Relaxed structures from a DFT study of these cases:
- a Si dangling bond (backed by three O) with added H near the interface of SiO2 on Si(001)
- a Si dangling bond (backed by three O) near the interface of SiO2 on Si(001)

They can include metastable forms and reference structures, such as a clean host or a free molecule. Learned potentials proposed many of the starting structures, and made any amorphous part.

A periodic cell (H7O86Si166, charge -1), relaxed in r2SCAN:
259
Lattice="12.1738 0 0 0 12.1738 0 -0.3008 0.1299 29.8115" pbc="T T T"
O 0.993 8.337 0.009
O 5.991 6.08 0.104
Si 9.385 11.263 0.102
O 3.846 1.401 0.209
Si 2.492 8.956 0.39
Si 2.294 0.936 0.529
O 10.44 10.1 0.474
Si 4.504 5.556 0.635
Si 11.751 7.69 0.628
Si 7.141 10.574 0.618
Si 5.327 1.941 0.676
Si 11.933 3.919 0.721
Si 7.483 6.629 0.658
Si 9.582 3.295 0.878
O 9.902 0.306 1.023
Si 2.352 10.991 1.67
Si 3.541 7.347 1.819
Si 6.142 0.093 1.909
Si 1.14 2.443 1.94
Si 7.225 8.597 1.925
Si 10.93 9.444 1.918
Si 8.436 4.976 2.024
Si 12.124 5.878 1.977
Si 4.85 3.742 2.066
Si 9.683 1.41 2.213
Si 4.2 11.572 3.136
Si 5.347 8.017 3.235
Si 0.54 10.428 3.155
Si 2.943 3.148 3.308
Si 1.786 6.649 3.254
Si 9.059 9.102 3.324
Si 7.825 0.7 3.428
Si 11.605 1.794 3.442
Si 6.669 4.293 3.406
Si 10.268 5.562 3.379
Si 1.142 8.557 4.536
Si 3.564 1.226 4.557
Si 6.011 6.186 4.638
Si 4.77 9.813 4.622
Si 10.894 3.687 4.689
Si 2.383 4.924 4.717
Si 8.458 10.97 4.663
Si -0.03 12.118 4.715
Si 7.222 2.489 4.785
Si 9.669 7.35 4.753
Si 1.796 0.615 6.014
Si 5.347 1.841 6.018
Si 0.538 4.312 6.043
Si 4.218 5.535 6.036
Si 11.538 7.977 6.014
Si 2.946 9.164 5.967
Si 6.611 10.376 6.007
Si 10.278 11.563 6.041
Si 9.081 3.078 6.075
Si 7.817 6.742 6.056
Si 9.682 1.233 7.395
Si 1.155 2.459 7.366
Si 4.788 3.682 7.38
Si 8.441 4.908 7.41
Si -0.061 6.141 7.388
Si 3.579 7.36 7.375
Si 7.216 8.565 7.407
Si 10.89 9.76 7.414
Si 2.369 10.97 7.378
Si 5.997 12.2 7.377
Si 7.833 0.642 8.732
Si 11.505 1.86 8.742
Si 2.967 3.082 8.739
Si 10.281 5.526 8.747
Si 1.763 6.73 8.746
Si 4.182 11.576 8.747
Si 6.611 4.276 8.757
Si 5.399 7.943 8.766
Si 9.053 9.149 8.771
Si 0.539 10.397 8.755
Si -0.07 0.054 10.116
Si 3.568 1.247 10.092
Si 7.24 2.46 10.114
Si 10.903 3.694 10.106
Si 2.377 4.901 10.112
Si 5.993 6.096 10.132
Si 9.643 7.307 10.135
Si 1.128 8.55 10.093
Si 4.792 9.768 10.118
Si 8.44 11 10.101
Si 5.398 1.844 11.447
Si 2.952 9.139 11.444
Si 1.749 0.661 11.482
Si 9.068 3.104 11.469
Si 0.57 4.278 11.475
Si 4.175 5.495 11.52
Si 7.82 6.679 11.511
Si 11.483 7.926 11.46
Si 6.617 10.396 11.466
Si 10.262 11.627 11.458
Si 9.68 1.297 12.826
Si 4.81 3.635 12.85
Si -0.036 6.101 12.816
Si 7.192 8.548 12.795
Si 10.832 9.766 12.771
Si 2.332 10.961 12.771
Si 5.998 12.222 12.835
Si 1.185 2.481 12.895
Si 8.447 4.864 12.924
Si 3.532 7.347 12.854
Si 8.995 9.193 14.131
Si 0.499 10.322 14.093
Si 4.139 11.55 14.137
Si 7.831 0.747 14.171
Si 11.494 1.901 14.221
Si 10.355 5.51 14.199
Si 5.372 7.977 14.168
Si 3.052 3.006 14.286
Si 6.578 4.222 14.285
Si 1.737 6.692 14.253
Si 8.367 11.061 15.447
Si -0.103 12.148 15.426
Si 5.965 6.159 15.493
Si 9.719 7.398 15.457
Si 3.589 1.098 15.634
Si 2.507 4.883 15.599
Si 1.045 8.541 15.561
Si 4.764 9.777 15.556
Si 10.919 3.708 15.651
Si 7.146 2.389 15.762
Si 7.926 6.596 16.66
Si 10.28 11.427 16.737
Si 1.773 0.101 16.815
Si 2.82 9.342 16.831
Si 6.429 10.926 16.78
Si 8.881 3.557 16.908
Si 0.687 4.319 16.93
Si 11.258 8.448 16.914
Si 5.53 1.044 17.016
Si 4.295 5.572 17.023
O 8.277 5.067 17.13
O 10.738 9.948 17.266
O 2.32 10.818 17.326
O 0.412 5.787 17.573
H 4.792 4.333 17.697
H 10.038 0.144 17.902
O 7.811 7.634 17.907
O 1.259 0.77 18.205
O 1.049 3.351 18.194
O 3.032 8.397 18.159
O 6.862 10.162 18.172
O 9.214 3.111 18.444
O 11.379 7.832 18.417
Si 4.106 7.283 18.681
Si 6.991 8.679 18.828
Si 11.745 6.323 18.853
O 5.493 8.086 18.947
O 10.396 5.45 18.951
Si 1.582 2.095 19.061
Si 4.604 1.334 19.233
O 3.195 2.183 19.246
Si 9.675 4.163 19.61
O 4.307 12.007 19.823
O 3.722 6.63 20.12
O 5.627 2.127 20.204
O 0.479 6.248 20.16
O 7.787 8.821 20.206
O 8.416 4.676 20.445
O 0.783 1.978 20.46
O 10.767 3.412 20.49
H 2.045 11.143 20.589
O 6.09 5.744 20.841
O 10.592 0.862 21.129
O 8.007 1.438 21.064
Si 3.394 11.433 21.071
Si 11.527 2.192 21.196
O 8.731 11.105 21.173
Si 4.698 6.362 21.4
Si 6.579 2.035 21.517
Si 7.305 4.96 21.569
Si 8.029 9.689 21.564
Si 9.118 0.41 21.657
Si 0.418 6.837 21.677
O 4.01 10.107 21.748
O 1.445 8.082 21.85
O 11.08 7.221 22.011
H 1.008 8.927 22.005
O 6.769 3.523 22.116
H 11.034 9.526 22.09
O 3.342 0.426 22.195
O 5.022 7.737 22.171
O 6.55 9.969 22.166
O 4.033 5.254 22.368
O 5.879 1.089 22.643
O 0.924 5.61 22.615
O 8.869 8.886 22.641
Si 5.143 9.297 22.562
O 11.758 2.649 22.724
O 7.816 5.862 22.797
Si 10.448 8.438 22.995
Si 4.356 1.156 23.213
O 3.93 2.705 23.212
O 10.018 4.64 23.222
O 9.038 0.561 23.269
Si 3.919 4.25 23.627
Si 11.008 3.546 23.855
Si 9.059 5.807 23.859
O 9.795 7.187 24.102
Si 1.124 5.296 24.177
O 4.979 9.433 24.181
O 11.381 9.084 24.263
O 2.518 4.517 24.372
O 11.305 0.239 24.473
Si 9.866 0.958 24.589
O 4.261 0.433 24.669
O -0.036 4.302 24.733
O 5.105 4.51 24.709
O 10.111 2.545 24.756
O 1.707 11.987 24.95
O 1.149 6.661 25.026
O 4.838 7.051 25.136
O 8.48 5.194 25.265
Si 5.459 8.515 25.43
O 7.08 8.517 25.583
Si 0.229 12.13 25.609
Si 3.097 12.264 25.742
Si 11.215 9.336 25.828
O 9.07 0.472 25.891
Si 5.007 5.628 25.875
O 9.627 9.457 26.129
O -0.215 10.731 26.314
Si 1.131 7.365 26.473
O 2.289 8.505 26.492
O 0.337 1.301 26.566
Si 8.106 9.268 26.593
O 2.935 1.385 26.718
Si 7.82 5.096 26.712
O 11.895 8.126 26.706
O 3.319 11 26.722
O 3.754 5.253 26.811
O 6.346 5.766 26.758
O 7.478 10.753 26.823
O 4.843 8.98 26.865
O 7.511 3.563 27.15
Si 3.343 9.47 27.234
Si 8.293 12.103 27.17
Si 1.582 1.922 27.436
O 1.79 3.541 27.607
O 1.427 6.196 27.585
O 7.28 1.042 27.752
Si 2.517 5 27.804
O 8.78 5.852 27.793
O 8.176 8.458 27.999
Si 7.311 2.534 28.368
O 9.342 11.76 28.359
Si 8.76 7.157 28.775
O 3.045 9.38 28.833
O 1.3 1.219 28.878
H -0.133 4.289 29.127
O 5.92 2.64 29.222
H 6.047 10.486 29.192
O 8.579 2.801 29.337
O 3.168 5.141 29.292
O 10.28 7.439 29.334

A periodic cell (H7O86Si166, net moment 1 μB), relaxed in r2SCAN:
259
Lattice="12.1738 0 0 0 12.1738 0 -0.3008 0.1299 29.8115" pbc="T T T"
O 0.981 8.327 0.021
O 5.987 6.069 0.111
O 3.835 1.378 0.234
Si 9.361 11.209 0.197
Si 2.478 8.966 0.372
Si 2.275 0.942 0.52
O 10.394 10.01 0.527
Si 4.489 5.564 0.618
Si 11.749 7.659 0.63
Si 5.32 1.916 0.685
Si 11.917 3.894 0.731
Si 7.485 6.607 0.662
Si 7.115 10.55 0.669
Si 9.572 3.249 0.893
O 9.931 0.208 1.151
Si 2.33 10.991 1.685
Si 3.536 7.353 1.824
Si 6.122 0.077 1.947
Si 1.124 2.434 1.966
Si 8.429 4.945 2.031
Si 12.12 5.851 1.996
Si 7.215 8.566 1.953
Si 10.919 9.39 1.966
Si 4.832 3.738 2.059
Si 9.676 1.382 2.258
Si 0.529 10.408 3.168
Si 4.179 11.56 3.152
Si 2.938 3.136 3.313
Si 1.783 6.641 3.255
Si 5.336 7.998 3.252
Si 6.652 4.277 3.406
Si 10.257 5.545 3.388
Si 9.045 9.069 3.359
Si 7.807 0.686 3.459
Si 11.596 1.792 3.476
Si 3.557 1.217 4.576
Si 1.141 8.545 4.556
Si 4.762 9.8 4.637
Si 10.888 3.683 4.716
Si 2.376 4.913 4.727
Si 5.998 6.165 4.654
Si 8.452 10.953 4.686
Si -0.037 12.103 4.732
Si 7.207 2.481 4.803
Si 9.659 7.322 4.781
Si 1.789 0.603 6.026
Si 5.338 1.831 6.035
Si 4.21 5.517 6.048
Si 11.534 7.961 6.026
Si 2.944 9.15 5.982
Si 6.603 10.361 6.02
Si 9.07 3.069 6.09
Si 0.535 4.307 6.058
Si 7.806 6.72 6.073
Si 10.272 11.55 6.056
Si 9.677 1.223 7.407
Si 1.151 2.448 7.377
Si 4.781 3.667 7.399
Si 8.434 4.893 7.431
Si -0.062 6.132 7.406
Si 3.577 7.345 7.388
Si 7.212 8.55 7.419
Si 10.89 9.747 7.426
Si 2.369 10.959 7.391
Si 5.995 12.188 7.389
Si 7.83 0.629 8.742
Si 11.501 1.852 8.75
Si 2.963 3.067 8.751
Si 6.607 4.261 8.772
Si 10.28 5.514 8.759
Si 1.765 6.719 8.758
Si 5.398 7.927 8.777
Si 9.051 9.136 8.777
Si 0.539 10.386 8.764
Si 4.18 11.566 8.756
Si -0.066 0.045 10.121
Si 3.569 1.235 10.103
Si 7.24 2.447 10.125
Si 10.905 3.684 10.115
Si 2.379 4.888 10.12
Si 5.994 6.083 10.143
Si 9.644 7.298 10.142
Si 1.133 8.541 10.099
Si 4.792 9.757 10.123
Si 8.444 10.988 10.106
Si 1.751 0.65 11.49
Si 5.398 1.833 11.454
Si 9.071 3.091 11.473
Si 0.577 4.264 11.479
Si 4.178 5.482 11.527
Si 7.824 6.668 11.517
Si 11.487 7.918 11.464
Si 2.954 9.13 11.452
Si 6.617 10.386 11.466
Si 10.266 11.619 11.459
Si 9.69 1.287 12.828
Si -0.026 6.091 12.811
Si 7.192 8.539 12.791
Si 10.841 9.761 12.769
Si 2.339 10.952 12.778
Si 6.003 12.211 12.834
Si 1.194 2.471 12.9
Si 4.813 3.625 12.856
Si 8.453 4.851 12.924
Si 3.538 7.336 12.855
Si 8.998 9.191 14.122
Si 0.502 10.32 14.103
Si 4.148 11.54 14.14
Si 7.837 0.737 14.162
Si 11.504 1.892 14.221
Si 10.37 5.491 14.192
Si 5.378 7.968 14.175
Si 3.059 2.996 14.295
Si 6.587 4.209 14.284
Si 1.744 6.683 14.255
Si 9.729 7.387 15.421
Si 8.376 11.056 15.438
Si -0.09 12.15 15.436
Si 5.975 6.146 15.489
Si 3.609 1.088 15.637
Si 2.514 4.878 15.603
Si 1.052 8.531 15.556
Si 4.78 9.771 15.558
Si 10.937 3.697 15.65
Si 7.158 2.374 15.752
Si 7.951 6.575 16.642
Si 10.282 11.435 16.735
Si 1.792 0.101 16.824
Si 2.83 9.337 16.828
Si 6.45 10.921 16.788
Si 8.897 3.535 16.895
Si 0.7 4.314 16.943
Si 11.247 8.449 16.892
Si 5.553 1.04 17.014
Si 4.311 5.552 17.025
O 8.291 5.046 17.105
O 10.738 9.948 17.244
O 2.323 10.806 17.32
O 0.405 5.778 17.588
H 4.803 4.317 17.705
H 10.033 0.141 17.905
O 7.86 7.619 17.882
O 1.304 0.772 18.216
O 1.087 3.349 18.195
O 3.058 8.393 18.156
O 6.908 10.148 18.168
O 9.227 3.083 18.426
O 11.333 7.827 18.391
Si 4.145 7.283 18.659
Si 11.705 6.325 18.84
Si 7.039 8.658 18.806
O 10.366 5.443 18.945
O 5.54 8.068 18.903
Si 1.627 2.099 19.074
Si 4.642 1.334 19.229
O 3.244 2.203 19.239
Si 9.692 4.123 19.601
O 4.321 12.002 19.775
O 3.745 6.715 20.14
O 5.695 2.08 20.194
O 0.414 6.314 20.163
O 7.828 8.758 20.195
O 10.827 3.409 20.448
O 8.427 4.613 20.441
O 0.837 1.984 20.468
H 2.134 11.004 20.582
O 6.108 5.725 20.779
O 8.746 11.12 20.922
Si 3.46 11.401 21.048
O 10.63 0.872 21.079
O 8.063 1.453 21.144
H 2.439 7.974 21.078
Si 11.568 2.191 21.195
Si 4.756 6.37 21.393
Si 6.605 1.993 21.548
Si 7.289 4.906 21.53
Si 8.153 9.72 21.469
Si 9.176 0.353 21.624
Si 0.557 6.962 21.641
O 1.694 8.106 21.673
O 4.216 10.121 21.683
O 6.724 3.507 22.11
O 11.332 7.636 22.052
O 3.344 0.4 22.157
O 5.114 7.733 22.169
O 4.057 5.269 22.333
O 6.751 9.877 22.256
O 9.222 9.057 22.457
O 5.852 1.055 22.64
O 0.885 5.709 22.603
Si 5.281 9.295 22.566
O 11.809 2.695 22.701
O 7.793 5.822 22.763
O 9.143 0.183 23.193
Si 4.326 1.155 23.197
O 3.924 2.716 23.169
O 10.035 4.617 23.184
Si 10.396 8.261 23.202
Si 3.921 4.259 23.593
Si 8.992 5.656 23.846
Si 11.038 3.521 23.869
O 9.721 7.076 24.085
Si 1.123 5.345 24.151
O 11.289 9.178 24.193
O 5.032 9.451 24.165
O 2.513 4.56 24.309
O 11.156 0.434 24.432
Si 9.506 1.065 24.593
H 8.103 1.644 24.59
O 4.17 0.465 24.657
O -0.034 4.371 24.709
O 5.087 4.547 24.687
O 10.16 2.607 24.808
O 1.583 12.133 24.921
O 1.156 6.72 24.989
O 4.805 7.093 25.169
O 8.415 5.135 25.259
Si 5.447 8.551 25.449
Si 0.062 0.129 25.528
O 7.067 8.505 25.622
Si 2.974 0.163 25.713
Si 11.185 9.454 25.795
Si 4.972 5.649 25.868
O 9.33 0.29 26.055
O 9.597 9.398 26.095
O 11.895 10.84 26.236
Si 1.123 7.424 26.435
O 2.292 8.538 26.473
O 0.252 1.398 26.593
O 11.894 8.215 26.611
Si 8.093 9.269 26.625
O 2.868 1.447 26.714
Si 7.775 5.077 26.724
O 3.203 11.059 26.686
O 3.71 5.267 26.79
O 6.312 5.765 26.756
O 4.819 9.083 26.853
O 7.48 10.742 26.879
O 7.474 3.569 27.202
Si 3.305 9.544 27.209
Si 8.349 12.071 27.216
Si 1.512 1.977 27.431
O 1.734 3.598 27.629
O 1.391 6.254 27.558
O 7.308 1.024 27.737
Si 2.471 5.046 27.788
O 8.762 5.858 27.764
O 8.186 8.461 28.033
Si 7.314 2.494 28.376
O 9.307 11.718 28.48
Si 8.759 7.141 28.773
O 3.008 9.427 28.817
O 1.273 1.27 28.89
H -0.143 4.266 29.141
O 5.925 2.589 29.242
H 6.04 10.468 29.23
O 3.138 5.2 29.276
O 10.286 7.398 29.337
O 8.58 2.752 29.357

A periodic cell (H7O86Si166, charge -1), relaxed in r2SCAN:
259
Lattice="12.1738 0 0 0 12.1738 0 -0.3008 0.1299 29.8115" pbc="T T T"
O 5.993 6.074 0.069
Si 9.371 11.234 0.145
O 3.826 1.388 0.158
Si 2.465 8.941 0.42
O 10.437 10.081 0.49
Si 2.285 0.919 0.557
Si 4.512 5.566 0.649
Si 11.744 7.676 0.63
Si 7.126 10.566 0.644
Si 5.306 1.905 0.678
Si 11.926 3.899 0.732
Si 7.474 6.614 0.679
Si 9.578 3.285 0.876
O 9.902 0.322 0.98
Si 2.337 10.978 1.684
Si 3.537 7.343 1.833
Si 6.123 0.082 1.932
Si 7.217 8.585 1.934
Si 10.932 9.417 1.941
Si 1.143 2.433 1.952
Si 4.848 3.729 2.046
Si 8.434 4.96 2.03
Si 12.123 5.863 1.97
Si 9.678 1.403 2.205
Si 5.343 8.008 3.246
Si 0.531 10.413 3.169
Si 4.184 11.558 3.151
Si 2.949 3.135 3.306
Si 1.774 6.641 3.254
Si 9.055 9.088 3.334
Si 7.829 0.69 3.428
Si 11.596 1.785 3.444
Si 6.66 4.283 3.404
Si 10.271 5.548 3.38
Si 1.144 8.545 4.547
Si 3.565 1.22 4.568
Si 6.01 6.177 4.646
Si 4.771 9.802 4.64
Si 10.902 3.677 4.693
Si 2.387 4.914 4.717
Si 8.456 10.961 4.67
Si -0.031 12.111 4.722
Si 7.225 2.482 4.789
Si 9.668 7.335 4.759
Si 1.797 0.61 6.022
Si 5.355 1.83 6.027
Si 4.218 5.527 6.042
Si 11.539 7.968 6.022
Si 2.949 9.15 5.983
Si 6.612 10.365 6.021
Si 10.279 11.555 6.05
Si 9.085 3.072 6.08
Si 0.547 4.303 6.052
Si 7.819 6.727 6.066
Si 9.685 1.227 7.399
Si 1.164 2.453 7.374
Si 4.796 3.676 7.378
Si 8.45 4.899 7.418
Si -0.051 6.135 7.392
Si 3.587 7.351 7.379
Si 7.222 8.556 7.409
Si 10.896 9.752 7.422
Si 2.377 10.965 7.377
Si 6.008 12.194 7.382
Si 7.842 0.635 8.742
Si 11.511 1.855 8.749
Si 2.978 3.075 8.744
Si 4.189 11.572 8.747
Si 6.617 4.269 8.759
Si 10.292 5.517 8.753
Si 1.771 6.726 8.75
Si 5.407 7.933 8.769
Si 9.058 9.14 8.777
Si 0.55 10.391 8.759
Si -0.057 0.049 10.123
Si 3.581 1.243 10.102
Si 7.25 2.457 10.123
Si 10.916 3.691 10.114
Si 2.39 4.899 10.119
Si 6.006 6.09 10.142
Si 9.656 7.3 10.141
Si 1.141 8.547 10.102
Si 4.802 9.763 10.123
Si 8.453 10.992 10.11
Si 1.765 0.657 11.487
Si 5.41 1.841 11.455
Si 9.079 3.099 11.471
Si 0.585 4.273 11.477
Si 4.188 5.491 11.528
Si 7.832 6.673 11.515
Si 11.496 7.921 11.462
Si 2.969 9.134 11.455
Si 6.626 10.391 11.471
Si 10.276 11.619 11.461
Si 9.697 1.292 12.826
Si -0.015 6.099 12.817
Si 7.202 8.542 12.796
Si 10.846 9.76 12.779
Si 2.349 10.959 12.777
Si 6.016 12.221 12.838
Si 1.203 2.48 12.896
Si 4.825 3.633 12.851
Si 8.467 4.862 12.927
Si 3.553 7.341 12.865
Si 9.003 9.19 14.136
Si 0.513 10.323 14.102
Si 4.159 11.549 14.144
Si 7.85 0.74 14.179
Si 11.516 1.89 14.222
Si 10.377 5.511 14.203
Si 5.393 7.971 14.186
Si 3.068 3.002 14.293
Si 6.598 4.216 14.286
Si 1.753 6.692 14.266
Si -0.087 12.147 15.437
Si 6.001 6.148 15.505
Si 9.738 7.397 15.46
Si 8.384 11.057 15.455
Si 3.599 1.101 15.643
Si 10.944 3.702 15.638
Si 2.521 4.881 15.608
Si 1.064 8.546 15.571
Si 4.785 9.779 15.571
Si 7.181 2.389 15.765
Si 7.965 6.566 16.669
Si 10.291 11.432 16.736
Si 1.786 0.098 16.822
Si 2.836 9.364 16.832
Si 6.451 10.923 16.79
Si 8.925 3.547 16.9
Si 0.697 4.31 16.921
Si 11.267 8.474 16.901
Si 5.56 1.044 17
Si 4.32 5.562 17.023
O 8.338 5.058 17.21
O 10.75 9.963 17.313
O 2.333 10.825 17.378
O 0.41 5.769 17.604
H 4.809 4.367 17.78
H 10.044 0.147 17.907
O 7.844 7.598 17.938
O 1.272 0.765 18.234
O 1.039 3.37 18.236
O 3.063 8.432 18.189
O 6.892 10.152 18.202
O 11.378 7.851 18.421
O 9.306 3.097 18.453
Si 4.133 7.296 18.643
Si 11.753 6.354 18.843
Si 7.017 8.659 18.81
O 5.526 8.066 18.997
Si 1.594 2.102 19.051
O 10.42 5.484 19.077
Si 4.623 1.364 19.185
O 3.198 2.192 19.293
Si 9.68 4.165 19.609
O 4.367 12.045 19.835
O 3.693 6.719 20.137
O 5.628 2.162 20.201
O 0.494 6.341 20.167
O 7.817 8.784 20.219
O 8.386 4.642 20.428
O 0.779 1.991 20.476
O 10.716 3.428 20.605
H 2.142 11.043 20.579
O 6.05 5.721 20.797
Si 3.479 11.404 21.043
O 10.593 0.834 21.132
O 8.012 1.498 21.105
H 2.416 7.995 21.129
O 8.682 11.139 21.114
Si 11.517 2.179 21.163
Si 4.681 6.361 21.378
Si 6.548 2.058 21.512
Si 7.259 4.942 21.514
Si 8.099 9.679 21.519
Si 9.094 0.425 21.611
Si 0.565 6.931 21.654
O 4.2 10.096 21.669
O 1.765 7.994 21.84
O 11.341 7.658 22.015
O 6.737 3.537 22.142
O 3.354 0.339 22.233
O 5.054 7.695 22.208
O 3.984 5.242 22.318
O 6.717 9.817 22.334
O 9.201 9.042 22.501
O 5.878 1.093 22.645
O 0.734 5.65 22.641
Si 5.222 9.256 22.581
O 7.78 5.867 22.745
O 11.721 2.504 22.784
Si 4.351 1.14 23.21
O 3.89 2.683 23.18
O 9.954 4.566 23.174
Si 10.405 8.236 23.176
O 9.066 0.49 23.255
Si 3.871 4.238 23.576
H 11.825 1.032 23.678
Si 10.968 3.526 23.846
Si 8.948 5.667 23.841
O 9.775 7.032 24.07
Si 1.067 5.306 24.174
O 11.292 9.17 24.175
O 4.958 9.443 24.18
O 2.442 4.495 24.284
O 11.424 0.407 24.354
Si 9.779 0.971 24.587
O 4.277 0.461 24.691
O -0.097 4.292 24.72
O 5.038 4.52 24.667
O 10.049 2.537 24.759
O 1.108 6.667 25.021
O 1.725 12.007 24.969
O 4.776 7.062 25.108
O 8.398 5.12 25.244
Si 5.417 8.511 25.43
O 7.045 8.49 25.568
Si 0.292 12.186 25.664
Si 3.135 0.118 25.78
Si 4.94 5.635 25.843
Si 11.147 9.373 25.783
O 9.251 0.314 25.906
O 9.564 9.386 26.035
O 11.81 10.827 26.196
Si 1.131 7.399 26.466
O 2.274 8.545 26.461
O 0.329 1.355 26.561
O 11.888 8.194 26.606
Si 8.054 9.246 26.596
O 2.918 1.42 26.717
Si 7.751 5.102 26.731
O 3.669 5.267 26.745
O 6.286 5.781 26.708
O 3.312 11.015 26.737
O 7.476 10.757 26.751
O 4.825 8.987 26.862
O 7.446 3.583 27.158
Si 8.329 12.057 27.187
Si 3.333 9.478 27.264
Si 1.591 1.96 27.492
O 7.358 1.074 27.619
O 1.763 3.575 27.602
O 1.39 6.233 27.571
O 8.742 5.907 27.722
Si 2.489 5.038 27.82
O 8.162 8.476 27.998
Si 7.309 2.518 28.368
O 9.337 11.678 28.368
Si 8.745 7.163 28.798
O 3.017 9.368 28.834
O 1.284 1.201 28.873
H -0.151 4.262 29.128
O 5.907 2.536 29.18
H 6.074 10.502 29.182
O 8.582 2.799 29.302
O 3.177 5.187 29.262
O 10.282 7.447 29.286
O 0.677 8.454 29.776
